Relaxed structures from a DFT study of these cases:
- W on Ga's site with added H near the interface of amorphous SiO2 on amorphous InGaZnO4
- W on Ga's site near the interface of amorphous SiO2 on amorphous InGaZnO4

They can include metastable forms and reference structures, such as a clean host or a free molecule. Learned potentials proposed many of the starting structures, and made any amorphous part.

A periodic cell (Ga19HIn20O150Si35WZn20, charge +4), relaxed in r2SCAN:
246
Lattice="11 0 0 0 11 0 0 0 26.3236" pbc="T T T"
Si 9.353 10.089 0.12
O 7.661 9.876 0.271
O 4.697 10.179 0.29
O 6.734 1.815 0.381
Zn 0.567 5.689 0.405
O 1.627 7.405 0.537
O 9.753 0.525 0.623
Zn 8.83 2.131 0.56
O 4.686 3.679 0.584
O 2.143 2.448 0.7
Ga 6.311 0.095 0.765
O 2.03 10.346 0.813
In 5.456 5.684 0.876
O 9.661 5.882 0.876
O 10.14 9.009 1.096
O 6.727 7.336 1.338
In 8.89 7.488 1.757
Ga 0.988 8.795 1.778
Zn 3.014 3.812 1.909
O 1.075 4.683 2.141
In 1.833 1.005 2.182
O 9.027 3.205 2.163
Zn 4.448 9.449 2.463
O 6.063 10.757 2.538
O 4.27 5.4 2.65
Ga 10.667 3.604 2.803
O 2.619 8.456 2.824
O 10.877 7.44 3.091
O 0.701 10.265 3.141
O 5.99 2.745 3.175
O 3.449 10.946 3.298
O 0.466 2.063 3.41
Zn 7.846 2.376 3.379
Zn 6.525 7.347 3.444
O 3.165 2.558 3.455
O 8.173 8.469 3.53
Ga 5.434 4.386 3.741
Zn 0.858 5.89 3.695
Zn 3.561 6.979 3.7
O 6.949 5.493 3.751
Zn 7.432 10.234 3.844
In 5.043 1.108 4.024
O 5.024 8.279 4.108
O 8.563 0.778 4.234
Ga 2.214 9.846 4.162
O 10.293 4.575 4.45
In 10.638 0.547 4.625
In 9.856 8.13 4.741
O 2.303 6.16 4.976
Ga 2.571 2.156 5.154
In 8.286 4.891 5.232
O 6.251 10.836 5.325
O 1.744 0.511 5.421
O 4.74 4.578 5.438
O 7.259 3.128 5.592
O 2.64 8.967 5.687
O 10.538 9.725 5.729
O 4.281 1.841 5.916
Zn 5.225 9.204 5.946
O 8.551 6.875 5.966
Zn 10.885 3.528 6.06
O 10.09 1.798 6.293
O 1.848 3.494 6.286
Ga 3.134 4.922 6.296
H 7.655 7.262 6.272
In 7.9 1.205 6.353
O 0.068 6.974 6.351
Ga 1.931 7.497 6.497
Ga 5.623 3.483 6.724
O 6.438 7.923 7.036
O 9.519 4.75 7.171
In 2.118 10.435 7.274
O 2.876 6.281 7.489
O 4.34 10.089 7.541
O 8.291 10.488 7.535
O 6.17 1.813 7.648
O 6.641 4.897 7.636
Zn 10.122 9.873 7.592
Ga 4.558 0.917 7.665
W 10.061 6.413 7.767
O 4.007 3.87 7.874
O 1.545 8.553 8.129
Ga 7.488 8.969 8.089
O 2.804 1.233 8.242
Zn 10.39 1.633 8.293
Zn 5.803 6.6 8.434
O 9.172 7.914 8.352
O 0.401 10.973 8.433
O 8.517 2.234 8.475
Ga 2.374 3.004 8.45
Ga 7.867 3.968 8.689
O 0.54 3.198 8.835
O 0.376 6.114 8.865
In 2.431 7.051 9.434
O 4.45 7.676 9.424
Ga 6.825 1.479 9.488
O 5.06 0.704 9.714
O 9.026 5.048 9.741
Zn 4.826 4.103 9.813
O 6.918 9.193 9.784
In 4.809 9.623 9.883
O 6.611 3.321 9.968
Zn 0.933 9.723 10.02
O 3.127 3.078 10.233
Ga 10.586 3.97 10.241
O 6.357 6.172 10.403
O 3.587 5.611 10.556
O 2.844 10.131 10.762
O 10.294 10.435 10.78
O 7.695 0.785 10.946
In 3.157 1.161 10.94
O 1.373 8.034 11.009
O 9.769 2.626 11.223
Ga 7.979 5.87 11.219
In 8.383 9.761 11.158
O 0.574 4.978 11.402
Ga 4.873 6.749 11.373
Zn 2.477 4.354 11.52
O 8.973 7.345 11.67
Ga 10.547 1.004 11.763
O 1.272 1.588 11.915
In 7.755 2.675 11.956
O 4.812 8.555 12.013
O 5.671 2.538 12.341
In 0.107 6.991 12.271
O 7.596 4.684 12.561
In 2.728 9.021 12.753
O 3.603 1.037 13.006
O 4.583 5.785 13.076
O 7.632 9.511 13.054
O 9.877 0.134 13.318
Zn 0.43 4.183 13.285
O 2.216 7.028 13.367
Si 5.078 1.544 13.521
O 2.392 4.381 13.452
Zn 8.52 7.86 13.624
O 10.425 8.485 13.608
Ga 5.76 9.215 13.587
O 5.919 0.155 13.652
O 10.3 5.676 13.713
O 1.326 10.3 13.768
In 5.913 4.23 13.931
Si 3.134 5.79 13.914
In 1.776 1.45 14.023
O 8.205 2.143 14.028
Zn 7.841 0.223 14.087
O 10.863 2.593 14.072
Si 10.757 9.975 14.095
O 6.537 7.667 14.339
O 4.051 9.251 14.508
O 5.058 2.529 14.77
Si 9.482 2.607 14.952
Si 9.757 5.576 15.24
O 8.61 6.737 15.397
O 9.156 4.101 15.472
O 3.447 5.762 15.49
O 6.411 5.254 15.564
Si 6.936 6.736 15.62
O 10.294 10.109 15.646
O 2.083 2.027 15.896
Si 4.021 9.708 16.102
O 9.714 1.619 16.202
O 0.016 5.804 16.187
O 5.375 10.573 16.279
O 7.864 10.857 16.385
O 2.714 10.572 16.459
Si 9.478 0.084 16.654
O 4.377 3.777 17.005
Si 3.575 5.156 17.012
O 6.575 7.455 17.005
Si 2.438 1.055 17.124
O 4.144 8.475 17.113
Si 6.479 0.212 17.255
O 6.274 1.806 17.374
O 2.073 4.96 17.591
Si 0.576 5.561 17.678
Si 4.936 2.579 17.913
Si 5.209 7.528 17.889
O 3.752 1.472 17.981
O 4.433 6.126 17.987
O 1.211 0.99 18.163
O 9.883 10.811 18.171
O 0.599 7.032 18.341
O 10.576 4.583 18.492
O 6.489 10.545 18.729
Si 10.894 0.757 19.047
O 10.039 2.108 19.293
O 5.723 8.098 19.317
O 5.341 3.158 19.374
O 2.63 8.096 19.677
Si 10.331 3.616 19.766
Si 1.165 7.409 19.791
Si 5.872 9.614 19.908
O 4.352 9.991 20.34
O 0.299 0.076 20.44
O 3.126 4.096 20.401
O 0.176 8.449 20.529
Si 4.704 3.908 20.638
O 0.66 3.532 20.67
O 9.112 4.178 20.709
O 1.302 6.061 20.664
O 5.294 5.406 20.879
Si 3.353 8.858 20.916
Si 1.773 4.59 21.101
O 6.715 9.711 21.281
Si 0.63 9.783 21.336
O 2.196 9.631 21.743
O 4.094 7.708 21.821
O 4.942 3.038 21.987
Si 5.037 6.424 22.104
Si 8.823 3.955 22.278
O 7.517 3.059 22.536
O 6.501 6.955 22.522
O 1.949 4.647 22.708
O 10.826 9.891 22.716
O 6.045 0.825 22.782
Si 6.731 10.362 22.782
Si 6.081 2.418 22.936
O 8.931 8.044 22.917
O 10.155 3.34 22.958
O 8.577 5.384 23.132
O 8.308 10.618 23.096
O 4.401 5.542 23.349
Si 7.891 6.883 23.283
Si 9.441 9.523 23.398
Si 2.974 4.965 23.89
O 6.075 9.445 23.942
O 5.745 2.803 24.49
Si 10.624 3.304 24.504
O 0.788 2.208 24.754
O 3.023 3.59 24.779
O 2.43 6.205 24.819
O 7.627 6.92 24.916
O 9.716 9.526 24.989
O 10.982 4.79 25.092
O 2.893 8.993 25.104
O 3.053 0.822 25.184
O 9.194 3.05 25.281
Si 2.279 2.274 25.395
In 8.759 5.143 25.516
Si 2.83 7.479 25.726
In 6.244 8.392 25.658
Si 3.147 10.377 25.934
Si 5.961 3.127 26.042
O 4.405 7.236 26.221
O 6.918 4.457 26.251

A periodic cell (Ga19HIn20O150Si35WZn20, charge +4), relaxed in r2SCAN:
246
Lattice="11 0 0 0 11 0 0 0 26.3236" pbc="T T T"
O 6.857 4.524 0.033
O 4.704 10.248 0.047
O 7.563 9.871 0.145
Si 9.237 10.098 0.143
O 6.678 1.848 0.41
Zn 0.398 5.766 0.544
O 1.501 7.46 0.477
Zn 8.786 2.188 0.607
O 4.624 3.701 0.554
Ga 6.251 0.101 0.716
O 9.582 0.521 0.721
O 2.188 2.383 0.722
In 5.314 5.766 0.846
O 2.015 10.301 0.753
O 9.462 6.046 0.954
O 9.91 8.988 1.189
O 6.335 7.617 1.287
In 8.396 7.559 1.721
Ga 0.778 8.749 1.678
Zn 3.081 3.741 1.905
O 1.138 4.627 2.084
In 2.004 0.88 2.179
O 9.104 3.239 2.263
Zn 5.134 8.88 2.492
O 6.169 10.616 2.49
O 4.406 5.27 2.688
O 3.276 8.201 2.657
Ga 10.845 3.445 2.773
O 0.277 7.378 3.044
O 0.93 10.012 3.124
O 0.497 1.823 3.245
O 6.138 2.631 3.205
O 3.557 10.897 3.253
Zn 7.983 2.157 3.352
O 3.228 2.55 3.493
O 8.247 8.368 3.647
Ga 5.655 4.322 3.706
Zn 1.138 5.777 3.69
O 7.112 5.485 3.801
Zn 3.953 6.815 3.838
Ga 2.582 9.459 3.814
Zn 7.536 10.144 3.865
In 5.115 0.997 3.985
O 8.722 0.638 4.244
O 5.38 8.064 4.411
O 10.655 4.363 4.466
In 10.825 0.413 4.643
In 10.099 8.008 4.591
In 8.635 4.648 4.921
Zn 7.025 7.206 4.888
O 2.549 6.073 5.019
Ga 2.707 2.163 5.203
O 6.335 10.798 5.304
O 4.946 4.519 5.425
O 1.784 0.633 5.514
O 7.438 3.047 5.629
O 2.803 8.962 5.552
O 8.826 6.629 5.748
O 10.657 9.601 5.687
O 4.421 1.814 5.934
Zn 5.198 9.249 5.993
Zn 0.047 3.375 6.2
O 0.314 6.839 6.186
In 8.02 1.079 6.349
O 10.184 1.677 6.319
O 2.015 3.517 6.403
Ga 3.385 4.896 6.367
Ga 2.188 7.456 6.41
Ga 5.72 3.267 6.613
H 7.078 5.462 7.019
O 6.386 7.799 7.049
O 9.575 4.613 7.169
In 2.161 10.395 7.179
W 10.159 6.335 7.502
O 3.376 6.397 7.468
Zn 10.202 9.7 7.536
O 8.364 10.32 7.474
O 6.715 4.818 7.646
O 4.351 10.076 7.569
Ga 4.592 0.89 7.747
O 6.266 1.694 7.65
O 4.171 3.812 7.877
O 1.623 8.451 7.93
Ga 7.54 8.805 8.04
O 9.258 7.79 8.174
O 2.826 1.207 8.269
Zn 10.474 1.497 8.334
Zn 5.31 6.811 8.346
Ga 2.439 2.993 8.429
O 0.46 10.824 8.42
O 8.607 2.123 8.499
Ga 8.041 3.879 8.658
O 0.453 6.012 8.664
O 0.571 3.13 8.85
In 2.303 7.075 9.409
Ga 6.882 1.465 9.487
O 4.271 7.837 9.613
O 5.076 0.745 9.747
O 9.026 5.039 9.747
O 6.951 9.17 9.727
Zn 4.906 4.177 9.818
O 6.69 3.322 9.893
In 4.866 9.706 10.035
Zn 0.925 9.849 10.105
O 3.172 3.127 10.214
Ga 10.604 3.997 10.207
O 6.196 6.134 10.3
O 3.502 5.662 10.498
O 10.256 10.565 10.772
O 1.231 8.091 10.914
O 2.817 10.193 10.866
O 7.671 0.801 10.993
In 3.128 1.229 10.963
Ga 7.873 5.913 11.098
In 8.38 9.778 11.139
O 9.743 2.709 11.242
Ga 4.777 6.818 11.34
O 0.562 5.041 11.36
Zn 2.463 4.389 11.492
O 8.871 7.385 11.613
Ga 10.505 1.099 11.797
O 1.244 1.67 11.925
In 7.716 2.754 11.929
O 4.828 8.63 12.056
In 0.03 7.044 12.216
O 5.626 2.6 12.291
O 7.514 4.774 12.499
In 2.716 9.11 12.805
O 3.57 1.115 13.031
O 4.529 5.863 13.043
O 7.608 9.568 13.04
Zn 0.387 4.242 13.235
O 9.846 0.208 13.336
O 2.176 7.109 13.316
O 2.348 4.455 13.426
Si 5.057 1.627 13.504
O 10.366 8.554 13.544
O 5.895 0.234 13.635
Zn 8.459 7.891 13.591
Ga 5.745 9.296 13.619
O 10.27 5.742 13.692
O 1.28 10.362 13.79
In 5.882 4.33 13.897
Si 3.082 5.864 13.886
Zn 7.824 0.299 14.034
In 1.739 1.519 14.041
O 8.176 2.225 13.997
O 10.836 2.663 14.057
Si 10.708 10.024 14.091
O 6.503 7.75 14.37
O 4.018 9.325 14.529
O 5.057 2.627 14.739
Si 9.452 2.671 14.932
Si 9.732 5.639 15.224
O 8.582 6.798 15.38
O 9.132 4.164 15.458
O 6.377 5.325 15.549
O 3.397 5.835 15.464
Si 6.913 6.801 15.632
O 10.232 10.129 15.638
O 2.04 2.091 15.915
Si 3.984 9.793 16.12
O 9.688 1.663 16.165
O 10.981 5.871 16.181
O 5.325 10.682 16.249
O 7.819 10.929 16.366
O 2.669 10.638 16.49
Si 9.433 0.135 16.633
O 4.344 3.85 16.99
Si 3.535 5.226 16.99
O 6.562 7.5 17.029
Si 2.394 1.127 17.15
O 4.143 8.566 17.13
Si 6.437 0.295 17.231
O 6.241 1.889 17.36
O 2.035 5.012 17.57
Si 0.54 5.616 17.673
Si 4.904 2.658 17.907
Si 5.187 7.592 17.899
O 3.717 1.553 17.989
O 4.385 6.202 17.965
O 9.842 10.874 18.149
O 1.169 1.067 18.193
O 0.582 7.083 18.343
O 10.535 4.638 18.486
O 6.427 10.606 18.689
Si 10.834 0.817 19.049
O 9.966 2.165 19.291
O 5.699 8.157 19.329
O 5.327 3.234 19.365
O 2.609 8.161 19.684
Si 10.279 3.672 19.762
Si 1.157 7.446 19.796
Si 5.853 9.683 19.895
O 0.212 0.106 20.435
O 3.083 4.066 20.383
O 4.344 10.048 20.376
O 0.156 8.466 20.547
Si 4.665 3.953 20.635
O 1.316 6.081 20.639
O 0.613 3.555 20.65
O 9.099 4.263 20.738
O 5.188 5.475 20.868
Si 3.319 8.926 20.931
Si 1.742 4.595 21.079
O 6.765 9.835 21.215
Si 0.577 9.822 21.335
O 2.15 9.713 21.729
O 4.033 7.77 21.847
O 4.937 3.106 21.991
Si 4.96 6.473 22.114
Si 8.802 4.039 22.307
O 7.511 3.118 22.529
O 6.443 6.973 22.51
O 1.898 4.627 22.684
O 10.772 9.917 22.716
Si 6.712 10.43 22.739
O 6.04 0.899 22.785
Si 6.077 2.49 22.942
O 10.128 3.443 23.018
O 8.867 8.091 22.999
O 8.518 5.449 23.181
O 8.266 10.655 23.177
Si 7.803 6.939 23.325
O 4.317 5.587 23.355
Si 9.413 9.565 23.455
O 5.969 9.449 23.77
Si 2.886 4.994 23.88
O 5.764 2.895 24.498
Si 10.538 3.383 24.581
O 2.258 6.245 24.733
O 2.944 3.63 24.791
O 0.692 2.291 24.857
O 7.475 6.973 24.948
O 2.811 9.01 25.011
O 9.765 9.594 25.037
O 2.939 0.837 25.099
O 10.853 4.867 25.21
O 9.091 3.106 25.321
Si 2.223 2.294 25.409
In 5.996 8.483 25.521
In 8.668 5.222 25.561
Si 2.69 7.505 25.639
Si 3.1 10.39 25.847
Si 5.932 3.174 26.066
O 4.259 7.199 26.071

A periodic cell (Ga19HIn20O150Si35WZn20, charge +3, net moment 1 μB), relaxed in r2SCAN:
246
Lattice="11 0 0 0 11 0 0 0 26.3236" pbc="T T T"
Si 9.353 10.068 0.11
O 7.661 9.857 0.273
O 4.731 10.155 0.262
O 6.725 1.789 0.358
Zn 0.558 5.653 0.463
O 1.636 7.377 0.539
O 9.755 0.514 0.568
Zn 8.812 2.111 0.579
O 4.684 3.659 0.563
O 2.166 2.427 0.7
Ga 6.319 0.079 0.787
O 2.072 10.325 0.82
In 5.463 5.66 0.861
O 9.644 5.87 0.869
O 10.137 8.996 1.087
O 6.715 7.315 1.352
In 8.881 7.48 1.743
Ga 0.98 8.727 1.814
Zn 2.997 3.802 1.935
In 1.859 0.969 2.182
O 8.992 3.167 2.168
O 1.052 4.641 2.164
Zn 4.478 9.42 2.518
O 4.321 5.363 2.639
O 6.074 10.729 2.555
Ga 10.636 3.549 2.815
O 2.652 8.431 2.841
O 10.919 7.399 3.022
O 0.718 10.224 3.122
O 5.998 2.726 3.181
O 3.474 10.912 3.334
O 0.453 1.999 3.35
O 3.153 2.528 3.448
Zn 7.867 2.435 3.509
Zn 6.557 7.325 3.491
O 8.191 8.464 3.514
Zn 3.596 6.931 3.654
Ga 5.49 4.379 3.754
O 6.997 5.488 3.846
Zn 0.755 5.79 3.803
Zn 7.456 10.227 3.874
In 5.061 1.094 4.05
O 5.037 8.246 4.149
Ga 2.211 9.814 4.163
O 8.566 0.771 4.28
O 10.246 4.448 4.46
In 10.642 0.551 4.625
In 9.905 8.097 4.691
O 2.384 6.059 4.885
Ga 2.568 2.184 5.157
O 1.755 0.525 5.38
O 4.761 4.524 5.435
In 8.296 4.939 5.412
O 6.259 10.803 5.357
O 7.302 3.078 5.594
O 2.483 8.931 5.743
O 10.572 9.716 5.653
O 4.273 1.825 5.922
O 0.053 6.633 5.939
O 8.569 7.009 6.011
Zn 5.248 9.184 5.976
Zn 10.82 3.571 6.23
O 1.845 3.501 6.313
Ga 3.174 4.917 6.306
Ga 1.778 7.338 6.297
H 7.671 7.355 6.309
In 7.965 1.162 6.42
O 10.152 1.742 6.357
Ga 5.655 3.448 6.718
O 6.387 7.959 7.114
O 9.504 4.816 7.223
In 2.098 10.469 7.19
O 2.891 6.366 7.406
Zn 10.242 9.619 7.54
O 4.24 10.071 7.525
O 8.435 10.391 7.539
O 6.164 1.767 7.648
O 6.653 4.89 7.579
Ga 4.538 0.902 7.673
W 10.208 6.63 7.723
O 3.998 3.885 7.866
O 0.755 8.046 7.89
Ga 7.528 8.945 8.144
O 2.782 1.231 8.216
Zn 10.391 1.487 8.352
Ga 2.346 2.997 8.416
Zn 5.735 6.623 8.435
O 0.486 10.778 8.441
O 8.511 2.201 8.479
O 9.019 7.75 8.548
Ga 7.95 4.008 8.62
O 0.524 3.049 8.863
O 0.364 5.786 8.911
In 2.237 6.892 9.378
O 4.264 7.691 9.439
Ga 6.793 1.526 9.499
O 5.023 0.7 9.712
Zn 4.809 4.113 9.79
O 6.865 9.291 9.792
O 6.598 3.367 9.909
O 8.924 4.978 9.882
In 4.748 9.615 9.889
Ga 10.626 4.151 10.098
O 3.111 3.078 10.206
Zn 0.881 9.799 10.161
O 6.286 6.256 10.37
O 3.539 5.581 10.532
O 10.241 10.63 10.725
O 2.795 10.162 10.812
In 3.148 1.186 10.947
O 1.301 8.052 10.93
O 7.67 0.879 10.977
In 8.36 9.862 11.13
Ga 7.918 5.936 11.184
O 9.814 2.785 11.262
Ga 4.77 6.784 11.324
O 0.592 5.017 11.415
Zn 2.466 4.317 11.534
O 8.939 7.388 11.668
Ga 10.523 1.153 11.783
In 7.77 2.824 11.892
O 1.279 1.644 11.951
O 4.778 8.589 12.013
In 0.071 7.006 12.246
O 5.676 2.581 12.32
O 7.506 4.793 12.569
In 2.714 9.051 12.776
O 3.608 1.08 13.009
O 7.614 9.556 13.018
O 4.517 5.83 13.055
Zn 0.328 4.155 13.174
O 9.87 0.179 13.297
O 2.166 7.062 13.348
Si 5.086 1.596 13.504
O 2.337 4.394 13.461
Zn 8.5 7.898 13.592
O 10.415 8.534 13.574
Ga 5.749 9.26 13.571
O 5.909 0.197 13.663
O 10.277 5.695 13.704
O 1.318 10.345 13.774
In 5.87 4.297 13.903
Si 3.072 5.808 13.897
Zn 7.846 0.3 13.965
In 1.788 1.511 14.035
O 8.202 2.209 13.988
O 10.856 2.618 14.113
Si 10.745 10.02 14.077
O 6.53 7.728 14.339
O 4.038 9.284 14.51
O 5.049 2.584 14.751
Si 9.455 2.642 14.956
Si 9.738 5.603 15.227
O 8.595 6.771 15.385
O 9.13 4.135 15.483
O 3.404 5.789 15.475
O 6.369 5.309 15.55
Si 6.923 6.78 15.608
O 10.275 10.145 15.627
O 2.077 2.05 15.92
Si 4.004 9.732 16.104
O 9.658 1.645 16.206
O 10.99 5.83 16.188
O 5.352 10.598 16.289
O 7.846 10.851 16.413
O 2.697 10.589 16.476
Si 9.451 0.102 16.644
O 4.358 3.795 16.991
Si 3.555 5.175 16.99
O 6.564 7.489 17.001
Si 2.432 1.074 17.139
O 4.122 8.491 17.107
Si 6.466 0.228 17.257
O 6.267 1.826 17.359
O 2.057 4.971 17.583
Si 0.558 5.568 17.67
Si 4.931 2.602 17.895
Si 5.193 7.546 17.875
O 3.752 1.492 17.988
O 4.417 6.142 17.966
O 1.214 1.015 18.19
O 9.891 10.82 18.154
O 0.587 7.033 18.346
O 10.567 4.582 18.49
O 6.457 10.573 18.738
Si 10.886 0.76 19.047
O 10.023 2.107 19.301
O 5.7 8.111 19.308
O 5.351 3.185 19.351
O 2.624 8.093 19.682
Si 10.327 3.615 19.765
Si 1.162 7.4 19.794
Si 5.853 9.624 19.907
O 0.28 0.062 20.437
O 3.126 4.077 20.395
O 4.336 9.996 20.355
O 0.17 8.434 20.537
Si 4.708 3.91 20.626
O 0.662 3.521 20.66
O 9.121 4.181 20.721
O 1.307 6.048 20.658
O 5.277 5.414 20.864
Si 3.344 8.854 20.924
Si 1.776 4.577 21.096
O 6.708 9.704 21.272
Si 0.618 9.774 21.338
O 2.184 9.627 21.746
O 4.087 7.706 21.827
O 4.966 3.03 21.962
Si 5.028 6.418 22.103
Si 8.834 3.944 22.291
O 7.534 3.034 22.531
O 6.498 6.935 22.515
O 1.949 4.633 22.7
O 10.816 9.877 22.717
O 6.044 0.812 22.776
Si 6.728 10.347 22.778
Si 6.091 2.405 22.927
O 8.92 8.024 22.903
O 10.169 3.338 22.97
O 8.571 5.369 23.143
O 8.307 10.604 23.082
O 4.397 5.521 23.337
Si 7.879 6.87 23.292
Si 9.43 9.501 23.394
Si 2.969 4.952 23.888
O 6.083 9.417 23.928
O 5.746 2.797 24.471
Si 10.634 3.286 24.523
O 0.799 2.188 24.756
O 3.024 3.575 24.768
O 2.43 6.202 24.797
O 7.613 6.91 24.919
O 9.697 9.484 24.981
O 10.998 4.767 25.116
O 2.902 8.976 25.101
O 3.07 0.805 25.177
O 9.2 3.027 25.288
Si 2.292 2.255 25.4
In 8.762 5.121 25.516
Si 2.829 7.463 25.724
In 6.229 8.392 25.672
Si 3.17 10.36 25.934
Si 5.958 3.106 26.031
O 6.92 4.433 26.234
O 4.405 7.21 26.209

A periodic cell (Ga19HIn20O150Si35WZn20, charge +3, net moment 1 μB), relaxed in r2SCAN:
246
Lattice="11 0 0 0 11 0 0 0 26.3236" pbc="T T T"
O 6.894 4.476 0.016
Si 9.346 10.014 0.147
O 4.732 10.184 0.137
O 7.651 9.864 0.18
O 6.728 1.808 0.384
Zn 0.446 5.71 0.522
O 1.547 7.389 0.51
O 9.758 0.464 0.613
Zn 8.843 2.073 0.56
O 4.664 3.669 0.588
Ga 6.312 0.064 0.7
O 2.173 2.374 0.721
O 2.079 10.291 0.798
In 5.39 5.733 0.883
O 9.535 5.949 0.981
O 6.526 7.478 1.202
O 10.008 8.932 1.21
In 8.544 7.505 1.788
Zn 3.07 3.738 1.903
Ga 0.948 8.639 1.856
O 1.132 4.602 2.114
In 1.952 0.875 2.175
O 9.12 3.12 2.192
O 6.136 10.683 2.482
Zn 4.688 9.239 2.557
O 4.33 5.324 2.68
Ga 10.798 3.445 2.788
O 2.813 8.332 2.789
O 6.099 2.723 3.144
O 0.112 7.375 3.131
O 0.819 10.134 3.136
O 3.583 10.807 3.29
O 0.575 1.905 3.393
Zn 7.937 2.243 3.387
O 3.252 2.445 3.442
Ga 5.597 4.39 3.702
Zn 0.979 5.766 3.72
O 8.193 8.361 3.688
O 7.075 5.507 3.818
Zn 3.724 6.897 3.755
Zn 7.489 10.148 3.818
In 5.098 1.088 3.939
Ga 2.347 9.684 4.104
O 8.668 0.651 4.217
O 5.196 8.139 4.26
O 10.516 4.396 4.439
In 10.744 0.398 4.63
Zn 6.858 7.247 4.775
In 9.968 7.932 4.763
O 2.424 6.058 5.005
In 8.535 4.701 5.089
Ga 2.64 2.087 5.151
O 6.283 10.836 5.256
O 1.856 0.437 5.419
O 4.882 4.538 5.413
O 7.377 2.992 5.551
O 2.723 8.867 5.677
O 10.678 9.578 5.708
O 4.374 1.815 5.914
O 8.619 6.649 5.909
Zn 5.131 9.332 5.865
Zn 10.999 3.406 6.157
In 7.998 1.069 6.338
O 10.199 1.656 6.292
O 1.968 3.446 6.294
Ga 3.277 4.868 6.296
O 0.135 6.781 6.288
Ga 1.927 7.395 6.456
Ga 5.662 3.265 6.584
O 6.282 7.865 6.926
H 6.933 5.513 7.138
O 9.566 4.497 7.157
In 2.146 10.342 7.25
O 3.179 6.355 7.449
O 8.323 10.281 7.392
O 4.335 10.053 7.538
O 6.229 1.71 7.641
O 6.701 4.69 7.596
Zn 10.179 9.681 7.563
Ga 4.587 0.867 7.724
W 9.973 6.295 7.703
O 4.102 3.845 7.844
Zn 4.875 7.195 7.979
O 1.504 8.423 8.04
Ga 7.491 8.775 7.982
O 2.833 1.194 8.255
Zn 10.491 1.524 8.306
O 9.208 7.882 8.29
O 8.59 2.049 8.445
O 0.448 10.841 8.407
Ga 2.472 2.986 8.453
Ga 8.081 3.833 8.579
O 0.63 3.095 8.852
O 0.356 5.848 8.885
Ga 6.878 1.452 9.485
In 2.152 6.985 9.471
O 8.984 5.118 9.631
O 4.162 7.841 9.593
O 5.094 0.709 9.739
Zn 4.982 4.301 9.738
O 6.904 9.154 9.674
O 6.744 3.31 9.874
Ga 10.692 4.174 10.088
In 4.846 9.68 10.069
Zn 0.941 9.836 10.088
O 3.256 3.132 10.219
O 6.14 6.054 10.377
O 3.432 5.672 10.529
O 10.26 10.565 10.714
O 2.82 10.213 10.861
O 7.716 0.797 10.991
In 3.157 1.238 10.959
O 1.258 8.129 11.027
In 8.4 9.724 11.034
O 9.791 2.79 11.114
Ga 7.846 5.928 11.07
Ga 4.733 6.792 11.329
O 0.589 5.041 11.433
Zn 2.498 4.329 11.531
O 8.876 7.382 11.583
Ga 10.504 1.145 11.681
O 1.25 1.673 11.905
In 7.774 2.812 11.853
O 4.794 8.598 12.051
O 5.693 2.598 12.298
In 0.03 7.024 12.261
O 7.583 4.798 12.504
In 2.676 9.059 12.783
O 7.566 9.544 12.915
O 3.591 1.162 13.025
O 4.516 5.841 13.058
O 9.861 0.229 13.243
Zn 0.37 4.216 13.233
O 2.16 7.069 13.372
Si 5.086 1.644 13.505
O 2.351 4.405 13.461
O 10.33 8.57 13.521
O 5.894 0.227 13.64
Zn 8.439 7.905 13.567
Ga 5.728 9.299 13.605
Zn 7.849 0.331 13.722
O 10.266 5.729 13.72
O 1.274 10.356 13.764
O 8.188 2.235 13.933
In 5.925 4.332 13.865
Si 3.079 5.822 13.912
In 1.738 1.516 14.013
Si 10.693 10.048 14.038
O 10.835 2.652 14.09
O 6.536 7.8 14.396
O 4.006 9.318 14.515
O 5.095 2.643 14.74
Si 9.427 2.656 14.926
Si 9.715 5.618 15.242
O 8.587 6.795 15.401
O 9.094 4.147 15.455
O 6.362 5.351 15.523
O 3.398 5.804 15.489
Si 6.92 6.815 15.642
O 10.203 10.158 15.575
O 2.079 2.06 15.89
Si 3.98 9.76 16.114
O 9.61 1.649 16.166
O 10.969 5.816 16.204
O 5.318 10.642 16.279
O 2.665 10.6 16.495
O 7.811 10.835 16.477
Si 9.406 0.108 16.625
O 4.368 3.823 17.009
Si 3.545 5.19 17.006
Si 2.418 1.102 17.131
O 6.558 7.482 17.051
O 4.126 8.516 17.11
Si 6.433 0.247 17.27
O 6.258 1.849 17.365
O 2.044 4.964 17.584
Si 0.545 5.555 17.686
Si 4.926 2.62 17.91
Si 5.174 7.567 17.906
O 3.739 1.517 17.977
O 4.383 6.171 17.988
O 9.916 10.817 18.11
O 1.202 1.079 18.183
O 0.575 7.018 18.366
O 10.552 4.562 18.494
O 6.372 10.604 18.753
Si 10.88 0.759 19.029
O 9.991 2.086 19.304
O 5.669 8.138 19.341
O 5.343 3.181 19.375
O 2.598 8.105 19.708
Si 10.301 3.594 19.768
Si 1.148 7.385 19.817
Si 5.819 9.653 19.939
O 0.282 0.03 20.399
O 3.102 4.021 20.4
O 4.309 10.002 20.426
Si 4.684 3.895 20.649
O 0.143 8.399 20.57
O 0.634 3.496 20.663
O 9.101 4.167 20.722
O 1.315 6.021 20.661
O 5.218 5.413 20.881
Si 3.309 8.855 20.966
Si 1.758 4.54 21.099
Si 0.577 9.762 21.343
O 6.723 9.773 21.271
O 2.136 9.616 21.782
O 4.045 7.698 21.858
O 4.955 3.035 21.995
Si 4.992 6.415 22.125
Si 8.816 3.953 22.296
O 7.527 3.029 22.537
O 6.472 6.931 22.502
O 1.929 4.583 22.702
O 10.745 9.917 22.698
O 6.03 0.83 22.846
Si 6.694 10.356 22.802
O 8.899 8.028 22.927
Si 6.085 2.426 22.966
O 10.152 3.367 22.994
O 8.548 5.376 23.122
O 8.251 10.573 23.227
Si 7.855 6.864 23.283
O 4.36 5.526 23.365
Si 9.416 9.489 23.454
Si 2.922 4.956 23.897
O 5.965 9.384 23.856
O 5.763 2.86 24.508
Si 10.575 3.334 24.556
O 2.317 6.221 24.739
O 0.739 2.245 24.817
O 2.98 3.595 24.809
O 7.571 6.901 24.903
O 9.782 9.441 25.028
O 2.999 0.805 25.132
O 2.836 8.977 25.055
O 10.899 4.822 25.172
O 9.134 3.063 25.306
Si 2.252 2.257 25.413
In 8.712 5.173 25.586
In 6.128 8.393 25.599
Si 2.735 7.466 25.678
Si 3.144 10.356 25.886
Si 5.96 3.139 26.077
O 4.291 7.179 26.15
